Relaxed structures from a DFT study of an adatom of Mo on free-standing monolayer MoS2 (2H) under 2% biaxial compression

They can include metastable forms and reference structures, such as a clean host or a free molecule. Learned potentials proposed many of the starting structures, and made any amorphous part.

A slab (Mo37S72), relaxed in HSE06:
109
Lattice="18.5239 0 0 -9.262 16.0422 0 0 0 19" pbc="T T F"
S -0.024 1.768 6.838
S -1.529 4.524 6.816
S -7.651 15.129 6.815
S 3.04 1.804 6.932
S 6.156 1.792 6.943
S 9.253 1.788 6.948
S 12.345 1.795 6.938
S 15.389 1.768 6.854
S 1.539 4.403 6.932
S 4.616 4.447 6.949
S 13.873 4.449 6.896
S 10.786 4.45 6.933
S 0.019 7.146 6.903
S 3.087 7.108 6.943
S 9.244 7.119 6.934
S 12.337 7.127 6.908
S -3.089 7.153 6.884
S -4.625 9.806 6.898
S -1.528 9.817 6.906
S 1.559 9.808 6.932
S 4.631 9.792 6.947
S 7.704 9.789 6.932
S 10.798 9.793 6.908
S -6.155 12.463 6.884
S -3.067 12.483 6.906
S 0.018 12.487 6.93
S 3.099 12.479 6.943
S 6.183 12.466 6.936
S 9.247 12.462 6.895
S 4.627 15.149 6.932
S 7.682 15.117 6.853
S -4.607 15.158 6.902
S -1.531 15.162 6.932
S 1.551 15.16 6.944
S 7.7 4.451 6.95
S 6.161 7.116 6.95
Mo 16.94 2.712 8.342
Mo 9.276 15.987 8.34
Mo -3.089 5.358 8.432
Mo -7.71 13.361 8.431
Mo 3.088 -0.001 8.452
Mo 6.175 0 8.495
Mo 9.267 0.004 8.512
Mo 12.362 0.01 8.507
Mo 15.455 0.011 8.465
Mo 1.434 2.61 8.501
Mo 4.595 2.668 8.509
Mo 7.703 2.672 8.518
Mo 10.803 2.678 8.511
Mo 13.914 2.689 8.478
Mo -0.001 5.347 8.453
Mo 3.065 5.319 8.509
Mo 6.158 5.338 8.522
Mo 9.253 5.344 8.51
Mo 12.345 5.348 8.481
Mo -4.631 8.024 8.465
Mo -1.541 8.027 8.463
Mo 1.544 8.02 8.495
Mo 4.622 8.009 8.517
Mo 7.711 8.014 8.509
Mo 10.801 8.018 8.484
Mo -6.172 10.693 8.465
Mo -3.082 10.698 8.471
Mo 0.008 10.699 8.492
Mo 3.094 10.696 8.511
Mo 6.178 10.69 8.51
Mo 9.261 10.69 8.48
Mo -4.624 13.367 8.463
Mo -1.535 13.372 8.492
Mo 1.556 13.375 8.508
Mo 4.647 13.374 8.507
Mo 7.742 13.378 8.477
S -1.538 4.442 9.981
S 13.913 4.479 10.031
S -3.083 7.122 10.022
S -0.011 7.12 10.037
S 12.356 7.135 10.044
S -4.629 9.804 10.035
S -1.547 9.8 10.044
S 10.814 9.806 10.044
S -6.179 12.484 10.022
S -3.092 12.476 10.044
S 9.292 12.482 10.03
S -4.645 15.145 10.037
S -7.727 15.162 9.981
S 3.004 1.753 10.052
S 6.145 1.773 10.076
S 9.258 1.785 10.082
S 12.373 1.802 10.065
S 15.519 1.775 10.088
S 1.477 4.398 10.053
S 4.601 4.438 10.087
S 7.709 4.452 10.087
S 10.812 4.465 10.071
S 3.064 7.108 10.076
S 6.167 7.124 10.086
S 9.266 7.132 10.07
S 1.54 9.801 10.068
S 4.632 9.798 10.081
S 7.729 9.804 10.07
S 0.002 12.478 10.065
S 3.101 12.483 10.077
S 6.204 12.487 10.064
S -1.547 15.148 10.068
S 1.556 15.159 10.078
S 4.659 15.166 10.058
S 7.754 15.224 10.086
Mo -0.61 1.429 10.39
S 0.356 1.989 12.185

A slab (Mo37S72, charge +1, net moment 5 μB), relaxed in HSE06:
109
Lattice="18.5239 0 0 -9.262 16.0422 0 0 0 19" pbc="T T F"
S 0.001 1.772 7.045
S 3.086 1.778 7.032
S 6.174 1.782 7.021
S 9.263 1.782 7.021
S 12.351 1.778 7.032
S 15.436 1.772 7.045
S -1.544 4.448 7.027
S 1.545 4.452 7.024
S 4.632 4.455 7.022
S 7.718 4.457 7.021
S 10.804 4.455 7.022
S 13.892 4.452 7.024
S -3.089 7.129 7.02
S 0.002 7.129 7.02
S 3.091 7.131 7.024
S 6.178 7.133 7.032
S 9.259 7.133 7.032
S 12.346 7.131 7.024
S -4.638 9.808 7.027
S -1.544 9.806 7.02
S 1.551 9.808 7.027
S 4.64 9.808 7.045
S 10.796 9.808 7.045
S -6.183 12.483 7.045
S -3.09 12.48 7.024
S 0.003 12.48 7.024
S 3.096 12.483 7.045
S -4.635 15.152 7.032
S -1.544 15.153 7.022
S 1.548 15.152 7.032
S 7.718 9.808 7.056
S 6.185 12.483 7.091
S 9.252 12.483 7.091
S -7.722 15.149 7.056
S 4.635 15.149 7.056
S 7.719 15.139 7.091
Mo 0.012 0.008 8.634
Mo 3.093 0.003 8.612
Mo 6.177 0.002 8.593
Mo 9.26 0.002 8.593
Mo 12.344 0.003 8.612
Mo 15.425 0.008 8.634
Mo -1.544 2.674 8.608
Mo 1.547 2.677 8.602
Mo 4.633 2.675 8.593
Mo 7.718 2.674 8.59
Mo 10.803 2.674 8.593
Mo 13.889 2.677 8.602
Mo -3.088 5.347 8.591
Mo 0.001 5.347 8.591
Mo 3.089 5.347 8.591
Mo 6.175 5.345 8.593
Mo 9.262 5.345 8.593
Mo 12.348 5.347 8.591
Mo -4.631 8.02 8.591
Mo -1.544 8.021 8.587
Mo 1.544 8.02 8.591
Mo 4.63 8.016 8.602
Mo 7.718 8.015 8.612
Mo 10.807 8.016 8.602
Mo -6.174 10.695 8.608
Mo -3.087 10.695 8.591
Mo 0 10.695 8.591
Mo 3.087 10.695 8.608
Mo 6.174 10.681 8.635
Mo 9.263 10.681 8.634
Mo -7.706 13.374 8.634
Mo -4.626 13.37 8.602
Mo -1.544 13.37 8.591
Mo 1.539 13.37 8.602
Mo 4.619 13.374 8.634
Mo 7.719 13.368 8.668
S 0.01 1.808 10.183
S 3.097 1.793 10.171
S 6.178 1.784 10.161
S 9.259 1.784 10.161
S 12.34 1.793 10.171
S 15.427 1.808 10.183
S -1.544 4.466 10.165
S 1.546 4.464 10.163
S 4.632 4.456 10.161
S 7.718 4.452 10.161
S 10.805 4.456 10.161
S 13.891 4.464 10.163
S -3.085 7.131 10.158
S -0.002 7.131 10.158
S 3.081 7.124 10.163
S 6.17 7.116 10.171
S 9.267 7.116 10.171
S 12.356 7.124 10.163
S -4.622 9.799 10.165
S -1.544 9.801 10.158
S 1.535 9.799 10.165
S 4.614 9.782 10.183
S 7.719 9.78 10.196
S 10.823 9.782 10.183
S 6.122 12.446 10.225
S 9.315 12.446 10.225
S -6.147 12.473 10.183
S -3.079 12.475 10.163
S -0.008 12.475 10.163
S 3.06 12.473 10.183
S -7.697 15.163 10.196
S -4.617 15.154 10.171
S -1.544 15.152 10.161
S 1.53 15.154 10.171
S 4.61 15.163 10.196
S 7.718 15.212 10.225
Mo 7.718 13.369 11.98

A slab (Mo37S72, net moment 4 μB), relaxed in HSE06:
109
Lattice="18.5239 0 0 -9.262 16.0422 0 0 0 19" pbc="T T F"
S 0.003 1.767 7.243
S 3.081 1.771 7.236
S 6.167 1.778 7.217
S 9.257 1.779 7.205
S 12.349 1.776 7.207
S 15.441 1.779 7.218
S -1.537 4.45 7.212
S 1.546 4.451 7.219
S 4.628 4.452 7.215
S 7.713 4.454 7.205
S 10.802 4.454 7.197
S 13.896 4.457 7.196
S -3.082 7.133 7.201
S 0.006 7.131 7.21
S 3.091 7.133 7.215
S 6.174 7.134 7.216
S 9.256 7.133 7.207
S 12.352 7.132 7.196
S -4.633 9.812 7.212
S -1.539 9.808 7.209
S 1.556 9.81 7.22
S 4.64 9.815 7.231
S 7.716 9.803 7.224
S 10.804 9.809 7.218
S -6.187 12.487 7.243
S -3.091 12.482 7.218
S 0.004 12.478 7.215
S 3.101 12.479 7.231
S 1.547 15.149 7.216
S 4.63 15.148 7.226
S -4.644 15.152 7.235
S -1.549 15.151 7.215
S 6.21 12.498 7.295
S 9.247 12.493 7.299
S -7.73 15.144 7.271
S 7.724 15.13 7.299
Mo 0.005 0.012 8.843
Mo 3.087 0 8.82
Mo 6.175 0 8.79
Mo 9.26 0.001 8.779
Mo 12.346 0.002 8.791
Mo 15.407 0.01 8.802
Mo -1.544 2.678 8.794
Mo 1.545 2.68 8.801
Mo 4.631 2.674 8.791
Mo 7.717 2.673 8.776
Mo 10.803 2.674 8.77
Mo 13.888 2.683 8.772
Mo 3.088 5.35 8.784
Mo 6.175 5.345 8.779
Mo 9.261 5.345 8.77
Mo 12.35 5.348 8.763
Mo -3.087 5.35 8.77
Mo 0.001 5.351 8.781
Mo -4.628 8.02 8.769
Mo -1.541 8.022 8.774
Mo 1.546 8.022 8.783
Mo 4.631 8.02 8.787
Mo 7.719 8.018 8.79
Mo 10.811 8.012 8.771
Mo -6.171 10.692 8.794
Mo -3.084 10.694 8.781
Mo 0.002 10.695 8.783
Mo 3.094 10.699 8.798
Mo 6.196 10.681 8.809
Mo 9.254 10.665 8.801
Mo -7.705 13.366 8.845
Mo -4.625 13.367 8.8
Mo -1.541 13.368 8.784
Mo 1.543 13.369 8.787
Mo 4.627 13.391 8.812
Mo 7.73 13.375 8.883
S 9.263 1.786 10.343
S 12.343 1.795 10.345
S -1.549 4.469 10.349
S 7.722 4.455 10.343
S 10.807 4.457 10.334
S 13.889 4.466 10.337
S -3.087 7.13 10.339
S -0.002 7.134 10.348
S 9.27 7.119 10.344
S 12.355 7.122 10.336
S -4.622 9.792 10.349
S -1.541 9.8 10.348
S 0.003 1.82 10.381
S 3.093 1.795 10.372
S 6.181 1.786 10.354
S 15.415 1.811 10.355
S 1.545 4.471 10.357
S 4.634 4.46 10.353
S 3.086 7.13 10.354
S 6.174 7.122 10.353
S 1.543 9.803 10.355
S 4.633 9.791 10.365
S 7.721 9.785 10.382
S 10.818 9.771 10.354
S -6.14 12.46 10.381
S -3.074 12.471 10.357
S -0.001 12.476 10.354
S 3.074 12.483 10.367
S -4.617 15.15 10.372
S -7.709 15.156 10.405
S -1.539 15.151 10.352
S 1.536 15.154 10.353
S 4.616 15.163 10.382
S 9.364 12.377 10.484
S 6.121 12.451 10.496
S 7.68 15.281 10.475
Mo 7.747 13.381 11.804

A slab (Mo37S72, net moment 6 μB), relaxed in HSE06:
109
Lattice="18.5239 0 0 -9.262 16.0422 0 0 0 19" pbc="T T F"
S 9.262 1.783 6.945
S 7.718 4.456 6.945
S 10.806 4.456 6.945
S -3.087 7.127 6.949
S 3.087 7.128 6.949
S 6.175 7.13 6.946
S 9.262 7.131 6.945
S 12.35 7.13 6.946
S -4.633 9.806 6.948
S -1.544 9.803 6.947
S 1.545 9.803 6.947
S 4.633 9.806 6.948
S 0 12.479 6.947
S -1.546 15.152 6.948
S 1.546 15.152 6.948
S 0 1.77 6.984
S 3.084 1.781 6.966
S 6.172 1.783 6.951
S 12.352 1.783 6.951
S 15.44 1.781 6.966
S -1.543 4.446 6.961
S 1.544 4.446 6.961
S 4.63 4.454 6.951
S 13.894 4.454 6.951
S 0 7.124 6.951
S 7.72 9.806 6.951
S 10.804 9.806 6.951
S -6.183 12.483 6.961
S -3.092 12.481 6.95
S 3.093 12.481 6.95
S 6.184 12.483 6.961
S 9.262 12.482 6.966
S -7.729 15.158 6.984
S -4.64 15.157 6.961
S 4.64 15.157 6.961
S 7.73 15.158 6.984
Mo 3.09 0.006 8.54
Mo 6.177 0.002 8.522
Mo 9.262 0.001 8.515
Mo 12.347 0.002 8.522
Mo 15.435 0.006 8.54
Mo 1.549 2.673 8.54
Mo 4.636 2.677 8.524
Mo 7.72 2.675 8.515
Mo 10.804 2.675 8.515
Mo 13.888 2.677 8.524
Mo 16.975 2.673 8.54
Mo -3.09 5.349 8.522
Mo 0 5.346 8.526
Mo 3.09 5.349 8.522
Mo 6.176 5.349 8.515
Mo 9.262 5.348 8.513
Mo 12.348 5.349 8.515
Mo -4.631 8.021 8.515
Mo -1.543 8.021 8.516
Mo 1.544 8.021 8.516
Mo 4.632 8.021 8.515
Mo 7.718 8.02 8.515
Mo 10.806 8.02 8.515
Mo -6.175 10.693 8.522
Mo -3.087 10.695 8.516
Mo 0 10.695 8.514
Mo 3.088 10.695 8.516
Mo 6.175 10.693 8.522
Mo 9.262 10.689 8.524
Mo -4.632 13.37 8.526
Mo -1.544 13.369 8.516
Mo 1.544 13.369 8.516
Mo 4.632 13.37 8.526
Mo 7.722 13.364 8.54
Mo 10.802 13.364 8.54
Mo 0 0 8.565
S 0 1.81 10.144
S 3.103 1.792 10.109
S 6.182 1.786 10.089
S 9.262 1.783 10.084
S 12.342 1.786 10.089
S 15.421 1.792 10.109
S -1.548 4.469 10.098
S 1.548 4.469 10.098
S 4.637 4.461 10.089
S 7.721 4.458 10.083
S 10.804 4.458 10.083
S 13.887 4.461 10.089
S -3.088 7.134 10.086
S 0 7.134 10.088
S 3.089 7.134 10.086
S 6.175 7.13 10.084
S 9.262 7.128 10.083
S 12.349 7.13 10.084
S -4.628 9.801 10.086
S -1.543 9.804 10.084
S 1.543 9.804 10.084
S 4.629 9.801 10.086
S 7.717 9.796 10.089
S 10.807 9.796 10.089
S -6.166 12.467 10.098
S -3.084 12.476 10.088
S 0 12.477 10.084
S 3.084 12.476 10.088
S 6.166 12.467 10.098
S 9.262 12.46 10.109
S -7.695 15.138 10.144
S -4.618 15.149 10.098
S 4.618 15.149 10.098
S 7.695 15.138 10.144
S -1.54 15.151 10.086
S 1.54 15.151 10.086
Mo 0.001 0 12.055

A slab (Mo37S72, charge -1, net moment 3 μB), relaxed in HSE06:
109
Lattice="18.5239 0 0 -9.262 16.0422 0 0 0 19" pbc="T T F"
S 3.07 1.77 7.346
S 6.153 1.785 7.288
S 9.251 1.785 7.257
S 12.35 1.784 7.258
S 15.434 1.784 7.278
S -1.535 4.44 7.282
S 1.54 4.422 7.314
S 4.619 4.443 7.295
S 7.706 4.458 7.269
S 10.797 4.461 7.253
S 13.892 4.454 7.258
S -3.085 7.13 7.252
S 0.005 7.116 7.27
S 3.087 7.121 7.278
S 6.171 7.132 7.277
S 9.254 7.139 7.268
S 12.341 7.137 7.256
S -4.636 9.811 7.261
S -1.542 9.803 7.254
S 1.55 9.8 7.263
S 4.639 9.809 7.278
S 7.723 9.82 7.294
S 10.793 9.821 7.286
S -6.193 12.497 7.308
S -3.098 12.484 7.268
S 0.002 12.477 7.255
S 3.102 12.48 7.27
S 6.202 12.498 7.314
S 9.264 12.499 7.344
S 1.544 15.149 7.253
S -4.657 15.158 7.309
S -1.553 15.152 7.262
S 4.65 15.152 7.283
S 0.005 1.725 7.395
S -7.76 15.175 7.423
S 7.77 15.175 7.394
Mo 9.262 -0.001 8.822
Mo 12.34 0.001 8.827
Mo 7.716 2.675 8.837
Mo 10.799 2.677 8.821
Mo 13.882 2.68 8.839
Mo 6.172 5.349 8.847
Mo 9.258 5.35 8.829
Mo -3.093 5.355 8.826
Mo 12.343 5.351 8.82
Mo -4.63 8.021 8.821
Mo -1.544 8.022 8.825
Mo 1.542 8.023 8.838
Mo 4.628 8.023 8.845
Mo 7.715 8.023 8.846
Mo 10.804 8.022 8.836
Mo -6.167 10.688 8.849
Mo -3.083 10.692 8.827
Mo 0.001 10.694 8.824
Mo 3.085 10.696 8.838
Mo -1.539 13.366 8.827
Mo 1.543 13.368 8.825
Mo -3.078 16.039 8.85
Mo 3.115 0.005 8.927
Mo 15.419 0.044 8.862
Mo 1.557 2.668 8.92
Mo 4.631 2.675 8.882
Mo 16.934 2.669 8.862
Mo -0.003 5.347 8.858
Mo 3.085 5.352 8.861
Mo 6.17 10.695 8.861
Mo 9.261 10.694 8.88
Mo 10.816 13.342 8.926
Mo -4.622 13.363 8.866
Mo 4.63 13.371 8.858
Mo 7.729 13.359 8.919
Mo 18.52 0.002 9.019
S 6.195 1.78 10.423
S 9.266 1.781 10.393
S 12.333 1.786 10.395
S 15.403 1.803 10.448
S -1.571 4.474 10.412
S 1.544 4.488 10.445
S 4.637 4.471 10.431
S 7.723 4.457 10.405
S 10.804 4.457 10.39
S 13.882 4.469 10.394
S -3.09 7.135 10.392
S -0.008 7.142 10.408
S 3.082 7.143 10.416
S 6.172 7.132 10.413
S 9.264 7.125 10.404
S 12.353 7.128 10.392
S -4.616 9.79 10.4
S -1.54 9.802 10.393
S 1.537 9.807 10.402
S 4.617 9.802 10.416
S 7.709 9.792 10.43
S 10.818 9.787 10.422
S -6.132 12.433 10.447
S -3.064 12.464 10.408
S 0.003 12.475 10.393
S 3.074 12.478 10.408
S 6.148 12.461 10.445
S -4.573 15.136 10.448
S -1.525 15.144 10.401
S 1.538 15.15 10.393
S 4.603 15.166 10.412
S 3.109 1.794 10.488
S 9.263 12.452 10.486
S -0.037 1.932 10.637
S 7.578 15.109 10.63
S -7.49 15.016 10.683
Mo -9.215 16.02 11.748

A slab (Mo37S72, charge -1, net moment 7 μB), relaxed in HSE06:
109
Lattice="18.5239 0 0 -9.262 16.0422 0 0 0 19" pbc="T T F"
S 0 1.769 6.971
S 3.09 1.777 6.955
S 6.171 1.78 6.95
S 9.262 1.783 6.951
S 12.352 1.779 6.961
S 15.435 1.768 6.969
S -1.543 4.45 6.96
S 1.542 4.45 6.959
S 4.632 4.456 6.956
S 7.72 4.456 6.951
S 10.804 4.455 6.952
S 13.894 4.458 6.95
S -3.091 7.127 6.95
S 0.001 7.131 6.953
S 3.091 7.134 6.96
S 6.174 7.132 6.959
S 9.26 7.134 6.96
S 12.352 7.13 6.95
S -4.636 9.807 6.96
S -1.542 9.804 6.953
S 1.548 9.806 6.959
S 4.641 9.817 6.967
S 7.717 9.815 6.979
S 10.792 9.808 6.969
S -6.185 12.484 6.972
S -3.092 12.478 6.957
S 0.004 12.478 6.959
S 3.104 12.48 6.967
S 6.176 12.477 6.979
S 9.247 12.491 6.992
S -7.725 15.147 6.974
S 1.545 15.148 6.96
S 4.641 15.144 6.98
S 7.724 15.134 6.99
S -4.635 15.156 6.956
S -1.543 15.152 6.956
Mo 3.092 0.003 8.534
Mo 6.175 0.002 8.524
Mo 9.261 0.004 8.524
Mo 12.344 0 8.533
Mo 1.55 2.668 8.531
Mo 4.634 2.672 8.524
Mo 7.715 2.673 8.521
Mo 10.805 2.676 8.523
Mo 13.892 2.682 8.529
Mo 16.977 2.671 8.535
Mo -3.088 5.349 8.524
Mo 3.087 5.346 8.524
Mo 6.178 5.345 8.524
Mo 9.264 5.345 8.523
Mo 12.35 5.348 8.522
Mo -0.001 5.35 8.525
Mo -4.629 8.019 8.524
Mo -1.547 8.02 8.522
Mo 1.544 8.023 8.526
Mo 4.634 8.024 8.531
Mo 7.715 8.017 8.533
Mo 10.812 8.015 8.529
Mo -3.084 10.692 8.525
Mo 0.002 10.694 8.526
Mo 3.088 10.696 8.537
Mo 9.259 10.698 8.549
Mo 12.345 10.694 8.535
Mo -4.63 13.376 8.531
Mo -1.545 13.369 8.524
Mo 1.547 13.367 8.531
Mo 6.179 16.037 8.549
Mo 6.176 10.701 8.554
Mo -7.714 13.379 8.551
Mo 4.639 13.364 8.554
Mo 7.698 13.36 8.578
Mo -9.251 16.04 8.552
S 0.004 1.794 10.108
S 3.098 1.785 10.105
S 6.174 1.782 10.095
S 9.26 1.786 10.093
S 12.345 1.788 10.095
S 15.429 1.792 10.108
S -1.544 4.461 10.095
S 1.543 4.457 10.094
S 4.633 4.455 10.091
S 7.721 4.453 10.094
S 10.804 4.455 10.092
S 13.892 4.465 10.099
S -3.09 7.128 10.095
S -0.002 7.132 10.095
S 3.086 7.128 10.093
S 6.172 7.122 10.1
S 9.264 7.123 10.095
S 12.357 7.125 10.099
S -4.627 9.801 10.094
S -1.543 9.801 10.095
S 1.537 9.8 10.099
S 4.623 9.799 10.116
S 7.721 9.79 10.118
S 10.811 9.791 10.107
S -6.162 12.476 10.107
S -3.086 12.475 10.095
S -0.003 12.476 10.094
S 3.079 12.473 10.116
S -7.706 15.158 10.124
S -4.624 15.158 10.104
S -1.543 15.153 10.092
S 1.536 15.152 10.098
S 4.621 15.159 10.117
S 6.136 12.454 10.179
S 9.286 12.466 10.159
S 7.721 15.181 10.162
Mo 7.724 13.371 12.05

A slab (Mo37S72, charge -2, net moment 2 μB), relaxed in HSE06:
109
Lattice="18.5239 0 0 -9.262 16.0422 0 0 0 19" pbc="T T F"
S -0.006 1.762 7.295
S 3.082 1.772 7.283
S 6.173 1.781 7.27
S 9.266 1.781 7.269
S 12.357 1.772 7.28
S 15.446 1.762 7.293
S -1.542 4.446 7.271
S 1.542 4.454 7.267
S 4.632 4.457 7.27
S 7.719 4.46 7.269
S 10.807 4.457 7.267
S 13.898 4.454 7.265
S -3.086 7.131 7.262
S 0.002 7.131 7.263
S 3.09 7.135 7.268
S 6.181 7.141 7.282
S 9.257 7.142 7.28
S 12.35 7.135 7.265
S -4.639 9.81 7.271
S -1.542 9.805 7.263
S 1.555 9.81 7.273
S 4.646 9.822 7.296
S 7.718 9.811 7.305
S 10.793 9.822 7.293
S -6.195 12.482 7.294
S -3.09 12.477 7.267
S 0.006 12.477 7.268
S 3.111 12.481 7.296
S -7.721 15.149 7.306
S 4.637 15.147 7.305
S -4.642 15.152 7.282
S -1.543 15.151 7.27
S 1.557 15.151 7.282
S 6.224 12.506 7.393
S 9.215 12.507 7.392
S 7.721 15.095 7.392
Mo 6.177 0 8.84
Mo 9.263 0 8.839
Mo 1.545 2.682 8.844
Mo 4.632 2.675 8.84
Mo 7.72 2.674 8.835
Mo 10.807 2.675 8.838
Mo 13.895 2.682 8.842
Mo 3.086 5.35 8.835
Mo 6.175 5.348 8.839
Mo 9.264 5.348 8.837
Mo 12.354 5.35 8.832
Mo -3.084 5.351 8.833
Mo 0 5.351 8.834
Mo -4.626 8.022 8.833
Mo -1.542 8.022 8.831
Mo 1.541 8.022 8.835
Mo 4.626 8.018 8.844
Mo 10.813 8.018 8.841
Mo -3.084 10.693 8.834
Mo -0.001 10.693 8.835
Mo -4.623 13.365 8.844
Mo -1.542 13.366 8.835
Mo 1.539 13.365 8.844
Mo 3.088 0 8.867
Mo 12.351 0 8.866
Mo -1.543 2.675 8.856
Mo 7.72 8.023 8.866
Mo -6.173 10.695 8.856
Mo 3.088 10.695 8.858
Mo 6.199 10.671 8.882
Mo 9.24 10.671 8.88
Mo -7.706 13.403 8.883
Mo 4.622 13.401 8.882
Mo -9.226 16.035 8.883
Mo 6.143 16.035 8.88
Mo 7.719 13.369 9.01
S 0.014 1.802 10.424
S 3.091 1.794 10.417
S 6.178 1.784 10.405
S 9.263 1.784 10.404
S 12.349 1.795 10.415
S 15.425 1.801 10.423
S -1.543 4.466 10.408
S 1.543 4.466 10.407
S 4.63 4.459 10.404
S 7.72 4.456 10.404
S 10.81 4.459 10.402
S 13.896 4.466 10.404
S -3.083 7.132 10.401
S -0.002 7.132 10.402
S 3.08 7.128 10.407
S 6.168 7.124 10.416
S 9.273 7.123 10.414
S 12.36 7.127 10.404
S -4.622 9.799 10.408
S -1.543 9.8 10.402
S 1.537 9.799 10.41
S 4.623 9.785 10.425
S 10.816 9.784 10.422
S -6.151 12.479 10.424
S -3.079 12.471 10.406
S -0.006 12.472 10.407
S 3.067 12.48 10.425
S -4.619 15.148 10.417
S -1.542 15.148 10.404
S 1.535 15.148 10.416
S 7.72 9.792 10.472
S -7.706 15.158 10.475
S 4.622 15.158 10.472
S 6.034 12.396 10.685
S 9.408 12.396 10.682
S 7.721 15.317 10.682
Mo 7.722 13.37 11.738

A slab (Mo37S72, charge +2, net moment 4 μB), relaxed in rev-vdW-DF2:
109
Lattice="18.6397 0 0 -9.3199 16.1425 0 0 0 19" pbc="T T F"
S 9.313 1.798 7.133
S 12.426 1.797 7.145
S 7.759 4.487 7.137
S 10.866 4.488 7.131
S 13.976 4.483 7.146
S -3.107 7.169 7.141
S 6.211 7.176 7.146
S 9.313 7.181 7.138
S 12.42 7.178 7.134
S -4.666 9.868 7.14
S -1.552 9.86 7.139
S 1.56 9.86 7.146
S -3.116 12.56 7.145
S 0.004 12.556 7.139
S -1.559 15.249 7.139
S 1.557 15.249 7.14
S 0.001 1.773 7.244
S 3.094 1.794 7.193
S 6.201 1.798 7.154
S 15.531 1.795 7.172
S -1.555 4.464 7.178
S 1.553 4.455 7.192
S 4.653 4.479 7.162
S 0.003 7.154 7.158
S 3.107 7.165 7.155
S 4.668 9.869 7.155
S 7.768 9.874 7.162
S 10.863 9.874 7.155
S -6.229 12.563 7.171
S 3.125 12.562 7.157
S 6.238 12.569 7.191
S 9.314 12.566 7.195
S -7.784 15.256 7.234
S -4.674 15.255 7.17
S 4.676 15.256 7.177
S 7.785 15.255 7.243
Mo 6.22 0.003 8.744
Mo 9.318 0.004 8.726
Mo 12.417 0.009 8.743
Mo 7.766 2.695 8.731
Mo 10.865 2.697 8.725
Mo 6.214 5.383 8.739
Mo 9.315 5.384 8.725
Mo 12.417 5.385 8.726
Mo 15.52 5.385 8.744
Mo -1.556 8.067 8.734
Mo 1.554 8.068 8.742
Mo 4.661 8.071 8.742
Mo 7.765 8.07 8.739
Mo 10.869 8.07 8.732
Mo 13.975 8.071 8.727
Mo -3.107 10.76 8.729
Mo 0.001 10.761 8.728
Mo 3.11 10.762 8.741
Mo 12.427 10.755 8.745
Mo -1.552 13.454 8.729
Mo 1.555 13.456 8.733
Mo 0.001 0 8.831
Mo 3.123 0.009 8.793
Mo 15.519 0.036 8.79
Mo 1.571 2.681 8.814
Mo 4.665 2.694 8.766
Mo 13.963 2.7 8.752
Mo 17.047 2.683 8.791
Mo -0.003 5.371 8.767
Mo 3.111 5.382 8.76
Mo 6.214 10.757 8.76
Mo 9.319 10.756 8.767
Mo 7.781 13.443 8.815
Mo 10.875 13.435 8.795
Mo -4.66 13.452 8.752
Mo 4.666 13.46 8.766
S 6.236 1.796 10.337
S 9.318 1.797 10.318
S 12.398 1.804 10.33
S 4.676 4.497 10.346
S 7.772 4.487 10.323
S 10.864 4.489 10.316
S 13.956 4.503 10.331
S -3.115 7.185 10.325
S -0.005 7.184 10.336
S 3.109 7.185 10.338
S 6.215 7.173 10.331
S 9.32 7.168 10.323
S 12.423 7.174 10.318
S 7.763 9.845 10.346
S 10.882 9.845 10.338
S -4.652 9.855 10.323
S -1.553 9.865 10.319
S 1.549 9.867 10.326
S 4.651 9.857 10.338
S -3.094 12.548 10.325
S 0 12.554 10.318
S 3.096 12.555 10.335
S -1.541 15.243 10.323
S 1.54 15.248 10.324
S 3.146 1.801 10.385
S 15.481 1.822 10.378
S -0.029 1.877 10.444
S -1.582 4.513 10.354
S 1.566 4.514 10.367
S -6.184 12.524 10.354
S 6.192 12.53 10.367
S 9.332 12.519 10.386
S -7.671 15.193 10.426
S -4.618 15.237 10.353
S 7.677 15.23 10.443
S 4.621 15.255 10.353
Mo -0.003 0.005 11.869
